Relaxed structures: Pnma PtSi(011) on R-3m Ba3V2O8(0001)

3 cells of PtSi(011) on 4 of Ba3V2O8(0001), with [100] along [1-210]; the film is strained by +2.5% and −4.3% in the plane and +1.0% along its normal. The learned potential PET-MAD placed the film on the substrate, for up to three pairs of terminations. DFT then relaxed up to 6 Å on each side of the interface, with the rest of the substrate held and the rest of the film rigid, and the same atoms of each slab alone.

The interface (36 Ba, 96 O, 48 Pt, 48 Si and 24 V atoms), relaxed in r2SCAN+rVV10:
252
Lattice="5.7508 0 0 0 19.9212 0 0 0 46.08" pbc="T T F"
Ba 0.006 -0.002 6.513
Ba 2.881 4.979 6.513
Ba 0.006 9.959 6.513
Ba 2.881 14.939 6.513
O 2.853 0.064 6.961
O 4.268 2.442 6.971
O 1.503 2.477 6.975
O 5.729 5.044 6.961
O 1.392 7.423 6.971
O 4.378 7.457 6.975
O 2.853 10.025 6.961
O 1.503 12.437 6.975
O 4.268 12.403 6.971
O 5.729 15.005 6.961
O 1.392 17.383 6.971
O 4.378 17.418 6.975
V 2.876 1.658 7.562
V 0.001 6.638 7.562
V 2.876 11.618 7.562
V 0.001 16.599 7.562
O 2.874 4.974 8.979
O 5.75 9.954 8.979
O 2.874 14.935 8.979
O 5.75 19.915 8.979
Ba 0.001 3.327 9.052
Ba 2.877 8.307 9.052
Ba 0.001 13.287 9.052
Ba 2.877 18.268 9.052
O 2.877 1.642 9.274
O 0.001 6.622 9.274
O 2.877 11.602 9.274
O 0.001 16.583 9.274
V 0 0 10.69
V 2.875 4.98 10.69
V 0 9.961 10.69
V 2.875 14.941 10.69
O 0 1.615 11.256
O 1.476 4.173 11.256
O 4.274 4.173 11.256
O 2.875 6.596 11.256
O 1.399 9.153 11.256
O 4.352 9.153 11.256
O 0 11.576 11.256
O 1.476 14.133 11.256
O 4.274 14.133 11.256
O 2.875 16.556 11.256
O 1.399 19.113 11.256
O 4.352 19.113 11.256
Ba 2.875 1.66 11.831
Ba 0 6.64 11.831
Ba 2.875 11.621 11.831
Ba 0 16.601 11.831
Ba 0 3.32 13.462
Ba 2.875 8.3 13.462
Ba 0 13.281 13.462
Ba 2.875 18.261 13.462
O 1.399 0.808 14.036
O 4.352 0.808 14.036
O 2.875 3.365 14.036
O 1.476 5.788 14.036
O 4.274 5.788 14.036
O 0 8.345 14.036
O 1.399 10.768 14.036
O 4.352 10.768 14.036
O 2.875 13.325 14.036
O 1.476 15.749 14.036
O 4.274 15.749 14.036
O 0 18.306 14.036
V 0 0 14.62
V 2.875 4.98 14.62
V 0 9.961 14.62
V 2.875 14.941 14.62
O 0 3.32 16.065
O 2.875 8.3 16.065
O 0 13.281 16.065
O 2.875 18.261 16.065
Ba 2.875 1.66 16.194
Ba 0 6.64 16.194
Ba 2.875 11.621 16.194
Ba 0 16.601 16.194
O 0 0 16.323
O 2.875 4.98 16.323
O 0 9.961 16.323
O 2.875 14.941 16.323
V 0 3.32 17.768
V 2.875 8.3 17.768
V 0 13.281 17.768
V 2.875 18.261 17.768
O 1.399 2.512 18.352
O 4.352 2.512 18.352
O 0 4.936 18.352
O 1.476 7.493 18.352
O 4.274 7.493 18.352
O 2.875 9.916 18.352
O 1.399 12.473 18.352
O 4.352 12.473 18.352
O 0 14.896 18.352
O 1.476 17.453 18.352
O 4.274 17.453 18.352
O 2.875 19.877 18.352
Ba 0 0 18.926
Ba 2.875 4.98 18.926
Ba 0 9.961 18.926
Ba 2.875 14.941 18.926
Ba 2.875 1.66 20.557
Ba 0 6.64 20.557
Ba 2.875 11.621 20.557
Ba 0 16.601 20.557
O 0 1.705 21.132
O 1.399 4.128 21.132
O 4.352 4.128 21.132
O 2.875 6.685 21.132
O 1.476 9.108 21.132
O 4.274 9.108 21.132
O 0 11.665 21.132
O 1.399 14.089 21.132
O 4.352 14.089 21.132
O 2.875 16.646 21.132
O 1.476 19.069 21.132
O 4.274 19.069 21.132
V 5.747 3.328 21.727
V 2.874 8.303 21.698
V 5.749 13.28 21.731
V 2.878 18.26 21.703
O 5.49 6.583 23.044
O 0.111 16.553 23.031
Ba 2.825 14.847 23.212
Ba 3.028 5.012 23.271
O 5.655 3.347 23.405
O 2.838 8.361 23.386
Ba 5.731 9.936 23.403
O 0.005 13.279 23.415
O 2.848 18.37 23.4
Ba 0.159 19.799 23.409
O 2.849 12.232 23.674
O 2.274 1.729 24.485
V 5.72 6.544 24.741
V 0.006 16.41 24.724
O 1.427 5.748 25.182
O 4.369 15.55 25.213
O 5.726 8.127 25.33
V 2.854 11.659 25.275
O 1.353 15.548 25.325
O 4.825 1.156 25.449
O 4.447 5.64 25.412
O 5.74 17.988 25.351
O 1.51 10.693 25.485
O 4.23 10.743 25.477
V 3.234 1.463 25.828
Ba 2.856 17.672 25.937
Ba 2.785 8.184 25.953
Ba 0.321 3.578 26.274
Ba 5.732 13.369 26.288
O 2.825 12.931 26.661
O 2.493 0.188 26.905
O 3.233 2.953 26.871
Si 2.84 13.031 28.375
Si 3.416 3.062 28.566
Si 2.681 6.365 28.576
Si 3.645 9.712 28.596
Si 3.653 16.294 28.575
Si 2.708 19.79 28.561
Pt 1.772 11.087 29.391
Pt 1.752 17.703 29.382
Pt 4.557 1.114 29.49
Pt 4.522 4.974 29.548
Pt 4.579 7.7 29.502
Pt 4.62 14.347 29.461
Pt 1.765 14.95 29.507
Pt 1.657 4.417 29.554
Pt 4.594 11.657 29.615
Pt 4.536 18.311 29.591
Pt 1.72 1.706 29.734
Pt 1.769 8.366 29.694
Si 0.665 6.394 30.446
Si 5.642 9.689 30.414
Si 0.725 13.008 30.389
Si 5.652 16.341 30.391
Si 0.665 19.61 30.382
Si 5.569 3.053 30.453
Si 3.498 8.118 31.54
Si 2.825 11.421 31.502
Si 3.518 14.752 31.524
Si 2.838 18.052 31.49
Si 3.508 1.475 31.584
Si 2.808 4.803 31.579
Pt 1.709 16.113 32.338
Pt 1.696 2.83 32.417
Pt 4.62 6.156 32.365
Pt 1.717 9.487 32.402
Pt 4.606 12.782 32.394
Pt 4.597 19.427 32.394
Pt 1.688 0.021 32.667
Pt 4.606 3.372 32.718
Pt 4.629 9.995 32.711
Pt 1.711 13.323 32.651
Pt 4.613 16.633 32.733
Pt 1.717 6.691 32.753
Si 5.649 1.385 33.613
Si 0.671 4.713 33.622
Si 5.641 8.028 33.617
Si 0.682 11.367 33.604
Si 5.66 14.658 33.605
Si 0.687 17.976 33.598
Si 2.727 3.052 34.571
Si 3.606 6.371 34.578
Si 2.727 9.692 34.571
Si 3.606 13.011 34.578
Si 2.727 16.333 34.571
Si 3.606 19.651 34.578
Pt 1.764 1.058 35.462
Pt 4.565 4.372 35.472
Pt 1.764 7.699 35.462
Pt 4.565 11.012 35.472
Pt 1.764 14.339 35.462
Pt 4.565 17.653 35.472
Pt 4.61 1.591 35.827
Pt 1.721 4.915 35.818
Pt 4.61 8.231 35.827
Pt 1.721 11.556 35.818
Pt 4.61 14.871 35.827
Pt 1.721 18.196 35.818
Si 0.69 2.933 36.686
Si 5.641 6.25 36.689
Si 0.69 9.574 36.686
Si 5.641 12.89 36.689
Si 0.69 16.214 36.686
Si 5.641 19.53 36.689
Si 2.769 1.327 37.749
Si 2.769 7.967 37.749
Si 2.769 14.607 37.749
Si 3.555 4.646 37.751
Si 3.555 11.287 37.751
Si 3.555 17.927 37.751
Pt 4.648 2.673 38.502
Pt 1.671 5.993 38.491
Pt 4.648 9.313 38.502
Pt 1.671 12.633 38.491
Pt 4.648 15.954 38.502
Pt 1.671 19.274 38.491
Pt 1.727 3.26 38.808
Pt 4.596 6.58 38.81
Pt 1.727 9.9 38.808
Pt 4.596 13.22 38.81
Pt 1.727 16.541 38.808
Pt 4.596 19.861 38.81
Si 0.74 1.26 39.611
Si 5.586 4.58 39.608
Si 0.74 7.9 39.611
Si 5.586 11.22 39.608
Si 0.74 14.54 39.611
Si 5.586 17.86 39.608

The strained slab of Pnma PtSi(011) alone (48 Pt and 48 Si atoms), relaxed in r2SCAN+rVV10:
96
Lattice="5.7508 0 0 0 19.9212 0 0 0 25.6" pbc="T T F"
Si 3.604 3.119 7.171
Si 2.747 6.439 7.171
Si 3.604 9.759 7.171
Si 2.747 13.079 7.171
Si 3.604 16.399 7.171
Si 2.747 19.719 7.171
Pt 4.591 1.13 8.134
Pt 1.759 4.45 8.132
Pt 4.591 7.771 8.134
Pt 1.759 11.091 8.132
Pt 4.591 14.411 8.134
Pt 1.759 17.731 8.132
Pt 1.793 1.73 8.356
Pt 4.557 5.05 8.36
Pt 1.793 8.37 8.356
Pt 4.557 11.691 8.36
Pt 1.793 15.011 8.356
Pt 4.557 18.331 8.36
Si 5.66 3.079 9.089
Si 0.691 6.399 9.088
Si 5.66 9.719 9.089
Si 0.691 13.04 9.088
Si 5.66 16.359 9.089
Si 0.691 19.68 9.088
Si 3.524 1.48 10.203
Si 2.826 4.802 10.201
Si 3.524 8.121 10.203
Si 2.826 11.443 10.201
Si 3.524 14.761 10.203
Si 2.826 18.083 10.201
Pt 1.742 2.848 11.1
Pt 4.607 6.167 11.108
Pt 1.742 9.489 11.1
Pt 4.607 12.807 11.108
Pt 1.742 16.129 11.1
Pt 4.607 19.448 11.108
Pt 1.707 0.055 11.374
Pt 4.642 3.374 11.381
Pt 1.707 6.696 11.374
Pt 4.642 10.014 11.381
Pt 1.707 13.336 11.374
Pt 4.642 16.654 11.381
Si 5.655 1.405 12.3
Si 0.696 4.726 12.295
Si 5.655 8.045 12.3
Si 0.696 11.366 12.295
Si 5.655 14.685 12.3
Si 0.696 18.006 12.295
Si 2.737 3.074 13.262
Si 3.616 6.392 13.27
Si 2.737 9.714 13.262
Si 3.616 13.033 13.27
Si 2.737 16.355 13.262
Si 3.616 19.673 13.27
Pt 1.774 1.08 14.153
Pt 4.575 4.394 14.163
Pt 1.774 7.72 14.153
Pt 4.575 11.034 14.163
Pt 1.774 14.361 14.153
Pt 4.575 17.675 14.163
Pt 4.621 1.612 14.519
Pt 1.731 4.937 14.509
Pt 4.621 8.253 14.519
Pt 1.731 11.578 14.509
Pt 4.621 14.893 14.519
Pt 1.731 18.218 14.509
Si 0.7 2.955 15.377
Si 5.651 6.271 15.38
Si 0.7 9.596 15.377
Si 5.651 12.912 15.38
Si 0.7 16.236 15.377
Si 5.651 19.552 15.38
Si 2.78 1.348 16.44
Si 3.566 4.668 16.442
Si 2.78 7.989 16.44
Si 3.566 11.309 16.442
Si 2.78 14.629 16.44
Si 3.566 17.949 16.442
Pt 4.658 2.695 17.193
Pt 1.682 6.015 17.182
Pt 4.658 9.335 17.193
Pt 1.682 12.655 17.182
Pt 4.658 15.976 17.193
Pt 1.682 19.296 17.182
Pt 1.737 3.282 17.499
Pt 4.606 6.602 17.501
Pt 1.737 9.922 17.499
Pt 4.606 13.242 17.501
Pt 1.737 16.563 17.499
Pt 4.606 19.883 17.501
Si 0.75 1.282 18.302
Si 5.596 4.601 18.299
Si 0.75 7.922 18.302
Si 5.596 11.242 18.299
Si 0.75 14.562 18.302
Si 5.596 17.882 18.299
